Relaxed structures from a DFT study of the reaction N-BCl2* + NH3 → N-BCl(NH2)* + HCl (co-reactant's ligand exchange; following N-H* + BCl3 → N-BCl2* + HCl; the grafted B is bonded to one NH of the surface) on β-Si3N4(0001) with 6.0 NH2 and 6.0 NH per nm²

They can include metastable forms and reference structures, such as a clean host or a free molecule. Learned potentials proposed many of the starting structures, and made any amorphous part.

A slab (BCl2H44N69Si45), relaxed in r2SCAN+rVV10 with the first 60 atoms held:
161
Lattice="13.1581 0 0 -6.5791 11.3953 0 0 0 22.5" pbc="T T F"
H 10.907 0.976 6
H 6.859 1.361 6
H 1.971 1.461 6
H 4.328 4.775 6
H 0.28 5.159 6
H 8.55 5.26 6
H -2.251 8.573 6
H 6.859 8.958 6
H 1.971 9.058 6
H 4.546 1.866 6.36
H -0.657 2.727 6.36
H 9.269 3.005 6.359
H -2.033 5.664 6.36
H 5.922 6.525 6.36
H 2.689 6.803 6.359
H 4.546 9.463 6.36
H -0.657 10.323 6.36
H -3.89 10.602 6.359
N 8.772 0 7.197
Si 10.487 0.212 7.197
Si 7.731 1.379 7.197
Si 1.52 2.207 7.197
N -0.203 2.392 7.197
N 4.609 2.426 7.197
N 8.752 2.779 7.197
N 2.193 3.798 7.197
Si 3.908 4.011 7.197
Si 1.152 5.177 7.197
Si 8.099 6.006 7.197
N -1.97 6.225 7.197
N 6.376 6.191 7.197
N 2.173 6.577 7.197
N -4.386 7.597 7.197
Si -2.672 7.809 7.197
Si 7.731 8.975 7.197
Si 1.52 9.804 7.197
N -0.203 9.989 7.197
N 4.609 10.023 7.197
N -4.406 10.375 7.197
N 4.386 0 8.649
N 10.985 1.02 8.649
N 1.97 1.372 8.649
N 6.783 1.406 8.649
Si 5.059 1.591 8.649
Si -1.152 2.42 8.649
Si 9.251 3.586 8.649
N -2.193 3.799 8.649
N 4.406 4.818 8.649
N 0.203 5.205 8.649
N 8.549 5.171 8.649
Si -1.52 5.389 8.649
Si 5.427 6.218 8.649
Si 2.672 7.384 8.649
N 4.386 7.597 8.649
N -2.173 8.617 8.649
N 1.97 8.969 8.649
N 6.782 9.003 8.649
Si 5.059 9.188 8.649
Si -1.152 10.017 8.649
Si -3.908 11.183 8.649
Si 10.492 0.201 10.103
Si 7.738 1.391 10.103
Si 1.505 2.208 10.102
N -0.22 2.392 10.095
N 4.617 2.413 10.094
N 8.761 2.791 10.094
N 2.192 3.799 10.13
Si 3.914 3.998 10.101
Si 1.158 5.188 10.102
Si 8.087 6.006 10.102
N -1.961 6.212 10.094
N 6.361 6.19 10.093
N 2.181 6.591 10.093
N -4.385 7.597 10.13
Si -2.665 7.797 10.102
Si 7.739 8.987 10.102
Si 1.504 9.803 10.102
N -0.22 9.987 10.095
N 4.615 10.009 10.096
N -4.4 10.39 10.094
N 2.192 11.392 10.133
Si 2.675 7.396 11.549
N 4.382 0.003 11.644
N 10.989 1.001 11.557
N 1.95 1.378 11.557
N 6.796 1.422 11.556
Si 5.077 1.588 11.556
Si -1.163 2.408 11.558
Si 9.246 3.602 11.557
N -2.193 3.799 11.648
N 4.412 4.8 11.555
N 0.217 5.227 11.558
N 8.532 5.175 11.556
Si -1.506 5.386 11.557
Si 5.42 6.203 11.555
N 4.39 7.596 11.647
N -2.168 8.6 11.557
N 1.943 8.967 11.566
N 6.796 9.016 11.556
Si 5.078 9.184 11.553
Si -1.171 10.009 11.553
Si -3.915 11.202 11.556
N -0.156 2.425 12.938
N 4.569 2.452 12.939
N 8.752 2.729 12.938
N 6.424 6.219 12.936
N -2.022 6.252 12.936
N 2.206 6.508 12.941
N -0.168 10.037 12.936
N 4.556 10.052 12.931
N -4.406 10.324 12.937
Si 10.476 0.234 13.026
Si 7.717 1.373 13.027
Si 1.538 2.209 13.023
Si 3.903 4.019 13.019
Si 1.144 5.155 13.021
Si 8.119 6.007 13.022
Si -2.683 7.826 13.023
Si 7.725 8.962 13.021
Si 1.52 9.839 13.004
N 8.771 0.006 13.176
N 2.197 3.799 13.179
N -4.388 7.598 13.184
H 4.166 1.82 13.629
H 9.501 2.69 13.628
H -0.5 3.091 13.629
H -2.434 5.619 13.622
H 3.009 6.368 13.562
H 6.077 6.886 13.623
H -3.652 10.283 13.622
H -0.509 10.719 13.614
H 4.278 9.421 13.673
H 1.866 7.87 14.11
N 10.914 1.125 14.431
N 6.726 1.286 14.43
N 2.102 1.381 14.428
N 4.331 4.94 14.413
N 0.146 5.111 14.426
N 8.679 5.177 14.428
N -2.24 8.729 14.426
N 1.921 8.86 14.4
N 6.724 8.903 14.432
H -0.525 5.859 14.527
H 1.793 0.429 14.568
H 11.888 1.341 14.576
H 6.069 2.029 14.612
H 8.367 4.228 14.574
H 5.305 5.149 14.576
H -1.261 8.936 14.564
H 6.13 9.7 14.613
H 10.462 0.815 15.281
H 7.194 0.969 15.268
H 2.049 1.916 15.284
H 3.846 4.707 15.267
H 0.66 4.977 15.287
H 8.643 5.715 15.282
H -2.671 8.415 15.284
H 7.217 8.631 15.272
B 2.118 9.025 15.753
Cl 2.177 10.604 16.579
Cl 2.334 7.604 16.81

A slab (BCl2H44N69Si45), relaxed in r2SCAN+rVV10 with the first 60 atoms held:
161
Lattice="13.1581 0 0 -6.5791 11.3953 0 0 0 22.5" pbc="T T F"
H 10.907 0.976 6
H 6.859 1.361 6
H 1.971 1.461 6
H 4.328 4.775 6
H 0.28 5.159 6
H 8.55 5.26 6
H -2.251 8.573 6
H 6.859 8.958 6
H 1.971 9.058 6
H 4.546 1.866 6.36
H -0.657 2.727 6.36
H 9.268 3.005 6.359
H -2.033 5.664 6.36
H 5.922 6.525 6.36
H 2.69 6.803 6.359
H 4.546 9.463 6.36
H -0.657 10.323 6.36
H -3.89 10.602 6.359
N 8.772 0 7.197
Si 10.487 0.212 7.197
Si 7.731 1.378 7.197
Si 1.52 2.207 7.197
N -0.203 2.392 7.197
N 4.609 2.426 7.197
N 8.752 2.779 7.197
N 2.193 3.798 7.197
Si 3.908 4.011 7.197
Si 1.152 5.177 7.197
Si 8.099 6.006 7.197
N -1.97 6.225 7.197
N 6.376 6.19 7.197
N 2.173 6.577 7.197
N -4.386 7.597 7.197
Si -2.672 7.809 7.197
Si 7.731 8.975 7.197
Si 1.52 9.804 7.197
N -0.203 9.989 7.197
N 4.609 10.023 7.197
N -4.406 10.375 7.197
N 4.386 0 8.649
N 10.985 1.02 8.649
N 1.97 1.372 8.649
N 6.782 1.406 8.649
Si 5.059 1.591 8.649
Si -1.152 2.42 8.649
Si 9.251 3.586 8.649
N -2.193 3.798 8.649
N 4.406 4.818 8.649
N 0.203 5.205 8.649
N 8.549 5.171 8.649
Si -1.52 5.39 8.649
Si 5.427 6.218 8.649
Si 2.672 7.384 8.649
N 4.386 7.597 8.649
N -2.173 8.617 8.649
N 1.97 8.969 8.649
N 6.782 9.003 8.649
Si 5.059 9.188 8.649
Si -1.152 10.017 8.649
Si -3.908 11.183 8.649
Si 10.492 0.202 10.103
Si 7.738 1.391 10.103
Si 1.505 2.208 10.103
N -0.22 2.392 10.096
N 4.617 2.413 10.094
N 8.761 2.791 10.095
N 2.192 3.799 10.131
Si 3.914 3.998 10.101
Si 1.157 5.188 10.102
Si 8.087 6.007 10.102
N -1.961 6.212 10.095
N 6.361 6.19 10.094
N 2.181 6.59 10.094
N -4.386 7.597 10.13
Si -2.665 7.798 10.103
Si 7.739 8.987 10.102
Si 1.504 9.803 10.102
N -0.22 9.987 10.096
N 4.615 10.009 10.096
N -4.4 10.39 10.095
N 2.192 11.393 10.132
Si 2.675 7.397 11.549
N 4.382 0.003 11.644
N 10.989 1.001 11.558
N 1.951 1.379 11.557
N 6.796 1.422 11.556
Si 5.077 1.588 11.556
Si -1.163 2.408 11.559
Si 9.246 3.603 11.557
N -2.192 3.799 11.649
N 4.411 4.8 11.555
N 0.216 5.226 11.558
N 8.532 5.176 11.556
Si -1.506 5.387 11.557
Si 5.42 6.203 11.555
N 4.39 7.596 11.648
N -2.169 8.6 11.557
N 1.944 8.967 11.566
N 6.796 9.016 11.557
Si 5.079 9.183 11.554
Si -1.171 10.009 11.553
Si -3.915 11.202 11.556
N -0.156 2.423 12.938
N 4.57 2.452 12.939
N 8.75 2.729 12.938
N 6.425 6.217 12.936
N -2.019 6.254 12.937
N 2.205 6.509 12.941
N -0.168 10.036 12.935
N 4.558 10.053 12.932
N -4.408 10.325 12.938
Si 10.476 0.234 13.027
Si 7.717 1.373 13.027
Si 1.538 2.209 13.023
Si 3.902 4.019 13.019
Si 1.144 5.155 13.021
Si 8.12 6.007 13.022
Si -2.682 7.827 13.023
Si 7.724 8.962 13.021
Si 1.52 9.839 13.004
N 8.771 0.006 13.175
N 2.197 3.799 13.178
N -4.388 7.599 13.184
H 4.168 1.821 13.63
H 9.499 2.692 13.629
H -0.501 3.088 13.63
H -2.427 5.621 13.625
H 3.007 6.37 13.563
H 6.076 6.883 13.624
H -3.655 10.287 13.624
H -0.511 10.714 13.616
H 4.283 9.422 13.676
H 1.865 7.87 14.11
N 10.912 1.125 14.432
N 6.727 1.285 14.432
N 2.102 1.383 14.429
N 4.33 4.94 14.414
N 0.148 5.108 14.428
N 8.679 5.18 14.429
N -2.241 8.729 14.428
N 1.92 8.861 14.401
N 6.725 8.901 14.434
H -0.516 5.861 14.54
H 1.79 0.434 14.577
H 11.887 1.339 14.58
H 6.074 2.029 14.618
H 8.366 4.232 14.581
H 5.304 5.145 14.58
H -1.263 8.93 14.573
H 6.134 9.698 14.623
H 10.458 0.815 15.281
H 7.197 0.965 15.267
H 2.059 1.923 15.282
H 3.843 4.706 15.268
H 0.663 4.961 15.286
H 8.652 5.72 15.282
H -2.683 8.422 15.283
H 7.216 8.618 15.27
B 2.12 9.026 15.753
Cl 2.18 10.605 16.579
Cl 2.337 7.605 16.81

A slab (BCl2H47N70Si45), relaxed in r2SCAN+rVV10 with the first 60 atoms held:
165
Lattice="13.1581 0 0 -6.5791 11.3953 0 0 0 25" pbc="T T F"
H 10.907 0.976 6
H 6.859 1.361 6
H 1.971 1.461 6
H 4.328 4.775 6
H 0.28 5.159 6
H 8.55 5.26 6
H -2.251 8.573 6
H 6.859 8.958 6
H 1.971 9.058 6
H 4.546 1.866 6.36
H -0.657 2.727 6.36
H 9.268 3.005 6.359
H -2.033 5.664 6.36
H 5.922 6.525 6.36
H 2.69 6.803 6.359
H 4.546 9.463 6.36
H -0.657 10.323 6.36
H -3.89 10.602 6.359
N 8.772 0 7.197
Si 10.487 0.212 7.197
Si 7.731 1.378 7.197
Si 1.52 2.207 7.197
N -0.203 2.392 7.197
N 4.609 2.426 7.197
N 8.752 2.779 7.197
N 2.193 3.798 7.197
Si 3.908 4.011 7.197
Si 1.152 5.177 7.197
Si 8.099 6.006 7.197
N -1.97 6.225 7.197
N 6.376 6.19 7.197
N 2.173 6.577 7.197
N -4.386 7.597 7.197
Si -2.672 7.809 7.197
Si 7.731 8.975 7.197
Si 1.52 9.804 7.197
N -0.203 9.989 7.197
N 4.609 10.023 7.197
N -4.406 10.375 7.197
N 4.386 0 8.649
N 10.985 1.02 8.649
N 1.97 1.372 8.649
N 6.782 1.406 8.649
Si 5.059 1.591 8.649
Si -1.152 2.42 8.649
Si 9.251 3.586 8.649
N -2.193 3.798 8.649
N 4.406 4.818 8.649
N 0.203 5.205 8.649
N 8.549 5.171 8.649
Si -1.52 5.39 8.649
Si 5.427 6.218 8.649
Si 2.672 7.384 8.649
N 4.386 7.597 8.649
N -2.173 8.617 8.649
N 1.97 8.969 8.649
N 6.782 9.003 8.649
Si 5.059 9.188 8.649
Si -1.152 10.017 8.649
Si -3.908 11.183 8.649
Si 10.491 0.199 10.095
Si 7.737 1.383 10.098
Si 1.505 2.21 10.102
N -0.22 2.396 10.096
N 4.616 2.412 10.095
N 8.758 2.79 10.1
N 2.193 3.799 10.128
Si 3.914 3.998 10.103
Si 1.16 5.189 10.103
Si 8.086 6.011 10.1
N -1.962 6.213 10.097
N 6.361 6.188 10.095
N 2.181 6.591 10.095
N -4.388 7.599 10.123
Si -2.668 7.799 10.103
Si 7.737 8.988 10.101
Si 1.509 9.803 10.103
N -0.218 9.989 10.101
N 4.619 10.011 10.096
N -4.402 10.391 10.095
N 2.194 11.393 10.116
N 10.983 1.01 11.546
N 6.791 1.396 11.547
N 4.377 0.001 11.649
N 1.948 1.379 11.556
Si 5.074 1.584 11.557
Si -1.164 2.411 11.558
Si 9.24 3.609 11.555
N 4.41 4.797 11.557
N 0.217 5.217 11.558
N 8.543 5.189 11.555
Si -1.502 5.388 11.557
Si 5.415 6.201 11.556
Si 2.671 7.401 11.555
N 4.39 7.595 11.65
N -2.184 8.604 11.558
N 1.968 8.979 11.556
N 6.796 9.015 11.556
Si 5.078 9.181 11.556
Si -1.171 10.007 11.556
Si -3.919 11.201 11.556
N 10.961 3.801 11.66
N -0.159 2.42 12.941
N 4.576 2.454 12.942
N 8.694 2.75 12.933
N 6.42 6.204 12.94
N -2.003 6.262 12.939
N 2.186 6.521 12.939
N -0.156 9.994 12.928
N 4.577 10.054 12.94
N -4.42 10.328 12.939
Si 10.47 0.218 12.996
Si 7.714 1.356 13.017
Si 1.538 2.21 13.022
Si 3.901 4.023 13.025
Si 1.147 5.162 13.022
Si 8.114 6.015 13.016
Si -2.684 7.825 13.025
Si 7.716 8.96 13.024
Si 1.537 9.806 13.024
N 8.768 0.005 13.12
N 2.194 3.798 13.179
N -4.388 7.601 13.17
H 4.178 1.828 13.64
H -0.494 3.089 13.633
H 2.962 6.437 13.599
H 6.08 6.884 13.62
H 4.173 9.427 13.635
H -3.68 10.329 13.638
H -2.336 5.627 13.659
H 9.166 3.066 13.769
H -0.675 10.114 13.788
N 2.096 1.382 14.432
N 4.321 4.933 14.423
N 0.154 5.101 14.439
H 1.929 8 14.364
N 6.728 8.865 14.431
N 2.048 9.006 14.448
N 10.993 0.905 14.51
H 12.002 1.009 14.541
N 6.889 1.415 14.543
N 8.639 5.187 14.456
N -2.256 8.69 14.457
H 1.759 0.444 14.597
H 6.28 2.221 14.634
H 5.278 5.196 14.593
H -0.445 5.9 14.601
H 6.034 9.57 14.625
H 10.608 1.814 14.739
H 6.321 0.605 14.769
H 8.065 4.416 14.769
H -1.322 8.631 14.847
H 8.792 5.819 15.231
H -2.92 8.585 15.212
H 2.071 1.933 15.279
H 3.819 4.739 15.276
H 0.683 4.899 15.278
H 7.165 8.526 15.275
H 8.255 0.21 15.7
H 3.282 11.247 15.659
B 2.006 9.436 15.842
N 2.377 10.957 16.086
Cl 0.233 9.329 16.64
Cl 3.178 8.442 16.922
H 2.425 11.111 17.089

A slab (BCl2H47N70Si45), relaxed in r2SCAN+rVV10 with the first 60 atoms held:
165
Lattice="13.1581 0 0 -6.5791 11.3953 0 0 0 25" pbc="T T F"
H 10.907 0.976 6
H 6.859 1.361 6
H 1.971 1.461 6
H 4.328 4.775 6
H 0.28 5.159 6
H 8.55 5.26 6
H -2.251 8.573 6
H 6.859 8.958 6
H 1.971 9.058 6
H 4.546 1.866 6.36
H -0.657 2.727 6.36
H 9.268 3.005 6.359
H -2.033 5.664 6.36
H 5.922 6.525 6.36
H 2.69 6.803 6.359
H 4.546 9.463 6.36
H -0.657 10.323 6.36
H -3.89 10.602 6.359
N 8.772 0 7.197
Si 10.487 0.212 7.197
Si 7.731 1.378 7.197
Si 1.52 2.207 7.197
N -0.203 2.392 7.197
N 4.609 2.426 7.197
N 8.752 2.779 7.197
N 2.193 3.798 7.197
Si 3.908 4.011 7.197
Si 1.152 5.177 7.197
Si 8.099 6.006 7.197
N -1.97 6.225 7.197
N 6.376 6.19 7.197
N 2.173 6.577 7.197
N -4.386 7.597 7.197
Si -2.672 7.809 7.197
Si 7.731 8.975 7.197
Si 1.52 9.804 7.197
N -0.203 9.989 7.197
N 4.609 10.023 7.197
N -4.406 10.375 7.197
N 4.386 0 8.649
N 10.985 1.02 8.649
N 1.97 1.372 8.649
N 6.782 1.406 8.649
Si 5.059 1.591 8.649
Si -1.152 2.42 8.649
Si 9.251 3.586 8.649
N -2.193 3.798 8.649
N 4.406 4.818 8.649
N 0.203 5.205 8.649
N 8.549 5.171 8.649
Si -1.52 5.39 8.649
Si 5.427 6.218 8.649
Si 2.672 7.384 8.649
N 4.386 7.597 8.649
N -2.173 8.617 8.649
N 1.97 8.969 8.649
N 6.782 9.003 8.649
Si 5.059 9.188 8.649
Si -1.152 10.017 8.649
Si -3.908 11.183 8.649
Si 10.49 0.201 10.1
Si 7.736 1.386 10.103
Si 1.504 2.206 10.104
N -0.222 2.39 10.099
N 4.617 2.411 10.095
N 8.761 2.789 10.095
N 2.192 3.796 10.13
Si 3.914 3.996 10.102
Si 1.159 5.187 10.101
Si 8.086 6.01 10.101
N -1.963 6.213 10.095
N 6.36 6.191 10.095
N 2.18 6.59 10.092
N -4.386 7.6 10.13
Si -2.664 7.8 10.104
Si 7.74 8.989 10.1
Si 1.503 9.801 10.107
N -0.221 9.987 10.097
N 4.619 10.012 10.092
N -4.399 10.39 10.095
N 2.193 11.392 10.129
Si 9.247 3.607 11.547
Si 5.077 9.182 11.546
N 4.385 0.001 11.649
N 10.984 1.003 11.559
N 1.944 1.372 11.56
N 6.797 1.412 11.554
Si 5.08 1.587 11.557
Si -1.165 2.408 11.562
N 4.41 4.798 11.555
N 0.214 5.214 11.554
N 8.54 5.185 11.555
Si -1.504 5.387 11.554
Si 5.412 6.203 11.554
Si 2.666 7.4 11.552
N 4.386 7.598 11.646
N -2.169 8.599 11.56
N 1.943 8.971 11.565
N 6.796 9.016 11.557
Si -1.163 10.007 11.561
Si -3.911 11.2 11.557
N -2.193 3.8 11.651
N 4.567 2.456 12.935
N 8.731 2.733 12.917
N 6.423 6.219 12.933
N -2.017 6.252 12.935
N 2.195 6.495 12.924
N -0.164 10.017 12.945
N 4.557 10.048 12.927
N -4.4 10.317 12.938
Si 10.452 0.218 13.01
Si 7.707 1.37 13.036
Si 1.535 2.202 13.027
N -0.166 2.413 12.954
Si 3.895 4.021 13.021
Si 1.141 5.151 13.017
Si 8.115 6.009 13.019
Si -2.673 7.827 13.03
Si 7.729 8.956 13.015
Si 1.528 9.807 13.04
N 8.757 0.004 13.177
N 2.189 3.79 13.18
N -4.382 7.595 13.193
H 4.171 1.823 13.629
H -0.487 3.108 13.629
H -2.371 5.615 13.645
H 2.969 6.413 13.585
H 6.064 6.863 13.635
H 4.11 9.391 13.565
H -3.639 10.271 13.617
H 9.253 3.007 13.737
H -0.53 10.65 13.652
H 1.864 7.909 14.212
N 2.102 1.374 14.431
N 4.323 4.933 14.418
N 0.144 5.103 14.43
N 8.627 5.165 14.449
N -2.238 8.717 14.442
N 2.054 8.893 14.394
N 6.718 8.94 14.435
N 10.977 0.867 14.542
H 11.941 1.188 14.531
N 6.77 1.365 14.455
H 6.139 9.769 14.501
H 1.813 0.419 14.577
H 6.046 2.038 14.637
H 5.292 5.137 14.606
H -0.472 5.895 14.555
H -1.263 8.906 14.623
H 8.094 4.342 14.699
H 10.405 1.604 14.935
H 7.052 0.814 15.253
H 2.078 1.911 15.286
H 3.798 4.764 15.263
H 0.685 4.966 15.275
H 8.701 5.773 15.254
H -2.709 8.428 15.288
H 7.264 8.823 15.281
H 3.865 10.74 15.603
B 2.26 9.155 15.81
H 4.424 9.193 15.879
N 3.682 9.849 16.125
Cl 1.016 10.324 16.66
Cl 2.334 7.541 16.791
H 3.756 10.044 17.12

A slab (BCl2H47N70Si45), relaxed in r2SCAN+rVV10 with the first 60 atoms held:
165
Lattice="13.1581 0 0 -6.5791 11.3953 0 0 0 25" pbc="T T F"
H 10.907 0.976 6
H 6.859 1.361 6
H 1.971 1.461 6
H 4.328 4.775 6
H 0.28 5.159 6
H 8.55 5.26 6
H -2.251 8.573 6
H 6.859 8.958 6
H 1.971 9.058 6
H 4.546 1.866 6.36
H -0.657 2.727 6.36
H 9.268 3.005 6.359
H -2.033 5.664 6.36
H 5.922 6.525 6.36
H 2.69 6.803 6.359
H 4.546 9.463 6.36
H -0.657 10.323 6.36
H -3.89 10.602 6.359
N 8.772 0 7.197
Si 10.487 0.212 7.197
Si 7.731 1.378 7.197
Si 1.52 2.207 7.197
N -0.203 2.392 7.197
N 4.609 2.426 7.197
N 8.752 2.779 7.197
N 2.193 3.798 7.197
Si 3.908 4.011 7.197
Si 1.152 5.177 7.197
Si 8.099 6.006 7.197
N -1.97 6.225 7.197
N 6.376 6.19 7.197
N 2.173 6.577 7.197
N -4.386 7.597 7.197
Si -2.672 7.809 7.197
Si 7.731 8.975 7.197
Si 1.52 9.804 7.197
N -0.203 9.989 7.197
N 4.609 10.023 7.197
N -4.406 10.375 7.197
N 4.386 0 8.649
N 10.985 1.02 8.649
N 1.97 1.372 8.649
N 6.782 1.406 8.649
Si 5.059 1.591 8.649
Si -1.152 2.42 8.649
Si 9.251 3.586 8.649
N -2.193 3.798 8.649
N 4.406 4.818 8.649
N 0.203 5.205 8.649
N 8.549 5.171 8.649
Si -1.52 5.39 8.649
Si 5.427 6.218 8.649
Si 2.672 7.384 8.649
N 4.386 7.597 8.649
N -2.173 8.617 8.649
N 1.97 8.969 8.649
N 6.782 9.003 8.649
Si 5.059 9.188 8.649
Si -1.152 10.017 8.649
Si -3.908 11.183 8.649
Si 10.49 0.201 10.1
Si 7.736 1.386 10.103
Si 1.504 2.206 10.104
N -0.222 2.39 10.099
N 4.617 2.411 10.095
N 8.761 2.789 10.095
N 2.192 3.796 10.13
Si 3.914 3.996 10.102
Si 1.159 5.187 10.101
Si 8.086 6.01 10.101
N -1.963 6.213 10.095
N 6.361 6.191 10.095
N 2.18 6.59 10.092
N -4.386 7.6 10.13
Si -2.664 7.8 10.104
Si 7.74 8.989 10.1
Si 1.504 9.801 10.107
N -0.221 9.987 10.097
N 4.619 10.012 10.092
N -4.399 10.39 10.095
N 2.193 11.392 10.129
Si 9.247 3.607 11.547
Si 5.077 9.182 11.546
N 4.385 0.001 11.649
N 10.984 1.003 11.559
N 1.944 1.372 11.56
N 6.797 1.413 11.554
Si 5.08 1.587 11.557
Si -1.165 2.408 11.562
N 4.41 4.798 11.555
N 0.214 5.214 11.554
N 8.539 5.185 11.555
Si -1.504 5.387 11.554
Si 5.412 6.203 11.554
Si 2.666 7.4 11.552
N 4.386 7.598 11.646
N -2.169 8.599 11.56
N 1.943 8.971 11.565
N 6.796 9.016 11.557
Si -1.163 10.007 11.561
Si -3.911 11.199 11.557
N -2.193 3.801 11.651
N 4.567 2.455 12.935
N 8.731 2.733 12.917
N 6.423 6.219 12.933
N -2.017 6.252 12.935
N 2.195 6.495 12.924
N -0.163 10.016 12.945
N 4.557 10.048 12.926
N -4.4 10.317 12.938
Si 10.452 0.218 13.01
Si 7.707 1.37 13.036
Si 1.535 2.202 13.027
N -0.166 2.413 12.954
Si 3.895 4.021 13.021
Si 1.142 5.151 13.017
Si 8.115 6.009 13.019
Si -2.674 7.827 13.03
Si 7.729 8.956 13.015
Si 1.529 9.807 13.041
N 8.757 0.004 13.177
N 2.189 3.79 13.179
N -4.383 7.595 13.193
H 4.169 1.823 13.628
H -0.486 3.11 13.628
H -2.372 5.616 13.644
H 2.97 6.412 13.585
H 6.063 6.861 13.636
H 4.111 9.391 13.565
H -3.64 10.271 13.616
H 9.258 3.003 13.736
H -0.529 10.651 13.652
H 1.866 7.909 14.21
N 2.102 1.374 14.43
N 4.324 4.934 14.418
N 0.144 5.103 14.43
N 8.627 5.165 14.449
N -2.239 8.718 14.441
N 2.055 8.892 14.393
N 6.718 8.941 14.436
N 10.976 0.867 14.543
H 11.937 1.199 14.531
N 6.77 1.364 14.455
H 6.144 9.774 14.503
H 1.813 0.418 14.575
H 6.044 2.035 14.636
H 5.293 5.134 14.604
H -0.473 5.894 14.555
H -1.263 8.907 14.621
H 8.098 4.339 14.697
H 10.396 1.594 14.942
H 7.053 0.813 15.253
H 2.074 1.91 15.286
H 3.801 4.76 15.263
H 0.685 4.966 15.275
H 8.7 5.772 15.255
H -2.707 8.427 15.289
H 7.266 8.823 15.28
H 3.877 10.729 15.604
B 2.267 9.151 15.809
H 4.433 9.178 15.864
N 3.695 9.835 16.12
Cl 1.034 10.329 16.662
Cl 2.331 7.537 16.788
H 3.777 10.022 17.116

A slab (BClH46N70Si45), relaxed in r2SCAN+rVV10 with the first 60 atoms held:
163
Lattice="13.1581 0 0 -6.5791 11.3953 0 0 0 25" pbc="T T F"
H 10.907 0.976 6
H 6.859 1.361 6
H 1.971 1.461 6
H 4.328 4.775 6
H 0.28 5.159 6
H 8.55 5.26 6
H -2.251 8.573 6
H 6.859 8.958 6
H 1.971 9.058 6
H 4.546 1.866 6.36
H -0.657 2.727 6.36
H 9.268 3.005 6.359
H -2.033 5.664 6.36
H 5.922 6.525 6.36
H 2.69 6.803 6.359
H 4.546 9.463 6.36
H -0.657 10.323 6.36
H -3.89 10.602 6.359
N 8.772 0 7.197
Si 10.487 0.212 7.197
Si 7.731 1.378 7.197
Si 1.52 2.207 7.197
N -0.203 2.392 7.197
N 4.609 2.426 7.197
N 8.752 2.779 7.197
N 2.193 3.798 7.197
Si 3.908 4.011 7.197
Si 1.152 5.177 7.197
Si 8.099 6.006 7.197
N -1.97 6.225 7.197
N 6.376 6.19 7.197
N 2.173 6.577 7.197
N -4.386 7.597 7.197
Si -2.672 7.809 7.197
Si 7.731 8.975 7.197
Si 1.52 9.804 7.197
N -0.203 9.989 7.197
N 4.609 10.023 7.197
N -4.406 10.375 7.197
N 4.386 0 8.649
N 10.985 1.02 8.649
N 1.97 1.372 8.649
N 6.782 1.406 8.649
Si 5.059 1.591 8.649
Si -1.152 2.42 8.649
Si 9.251 3.586 8.649
N -2.193 3.798 8.649
N 4.406 4.818 8.649
N 0.203 5.205 8.649
N 8.549 5.171 8.649
Si -1.52 5.39 8.649
Si 5.427 6.218 8.649
Si 2.672 7.384 8.649
N 4.386 7.597 8.649
N -2.173 8.617 8.649
N 1.97 8.969 8.649
N 6.782 9.003 8.649
Si 5.059 9.188 8.649
Si -1.152 10.017 8.649
Si -3.908 11.183 8.649
Si 10.493 0.201 10.104
Si 7.738 1.391 10.104
Si 1.505 2.208 10.102
N -0.22 2.392 10.094
N 4.618 2.413 10.094
N 8.761 2.791 10.095
N 2.192 3.799 10.131
Si 3.914 3.998 10.102
Si 1.158 5.189 10.102
Si 8.086 6.006 10.103
N -1.963 6.212 10.094
N 6.361 6.19 10.093
N 2.181 6.591 10.093
N -4.387 7.597 10.132
Si -2.666 7.798 10.102
Si 7.738 8.988 10.103
Si 1.505 9.803 10.104
N -0.219 9.989 10.094
N 4.616 10.01 10.095
N -4.4 10.39 10.094
N 2.193 11.394 10.14
N 4.383 0.003 11.644
N 10.993 1.001 11.563
N 1.947 1.376 11.557
N 6.797 1.423 11.56
Si 5.076 1.588 11.556
Si -1.163 2.412 11.556
Si 9.246 3.602 11.558
N -2.193 3.8 11.647
N 4.414 4.799 11.555
N 0.216 5.225 11.557
N 8.53 5.174 11.557
Si -1.505 5.388 11.556
Si 5.419 6.203 11.555
Si 2.672 7.398 11.552
N 4.389 7.594 11.644
N -2.169 8.6 11.556
N 1.946 8.969 11.563
N 6.795 9.019 11.557
Si 5.076 9.18 11.553
Si -1.169 10.008 11.552
Si -3.914 11.2 11.556
N -0.154 2.443 12.935
N 4.558 2.452 12.936
N 8.759 2.72 12.939
N 6.424 6.22 12.936
N -2.021 6.252 12.935
N 2.2 6.508 12.935
N -0.163 10.034 12.93
N 4.544 10.039 12.931
N -4.404 10.322 12.938
Si 10.481 0.226 13.027
Si 7.719 1.367 13.03
Si 1.539 2.212 13.021
Si 3.9 4.024 13.02
Si 1.145 5.159 13.019
Si 8.118 6.008 13.022
Si -2.681 7.826 13.022
Si 7.724 8.961 13.022
Si 1.524 9.816 13.019
N 8.771 0.001 13.21
N 2.195 3.8 13.182
N -4.386 7.599 13.186
H 4.141 1.819 13.618
H 9.501 2.692 13.636
H -0.48 3.14 13.606
H -2.431 5.619 13.623
H 2.986 6.405 13.58
H 6.078 6.891 13.621
H 4.204 9.4 13.643
H -3.648 10.279 13.621
H -0.515 10.698 13.618
H 1.829 7.9 14.258
N 10.972 1.109 14.429
N 6.703 1.313 14.418
N 2.095 1.377 14.425
H 11.943 1.394 14.425
N 4.334 4.936 14.417
N 0.145 5.108 14.425
N 8.676 5.175 14.428
N -2.234 8.726 14.427
N 1.95 8.897 14.425
N 6.719 8.898 14.428
H 6.023 2.048 14.546
H -0.519 5.862 14.534
H 1.787 0.424 14.555
H 8.356 4.228 14.573
H 5.307 5.151 14.575
H -1.252 8.914 14.57
H 6.086 9.668 14.585
H 10.749 0.645 15.3
H 7.087 0.992 15.294
H 2.03 1.907 15.283
H 3.854 4.699 15.273
H 0.657 4.96 15.285
H 8.636 5.713 15.282
H -2.671 8.41 15.282
H 7.206 8.651 15.278
H 2.272 11.356 15.588
B 2.182 9.264 15.764
N 2.335 10.584 16.23
Cl 2.316 7.949 16.998
H 2.476 10.811 17.197
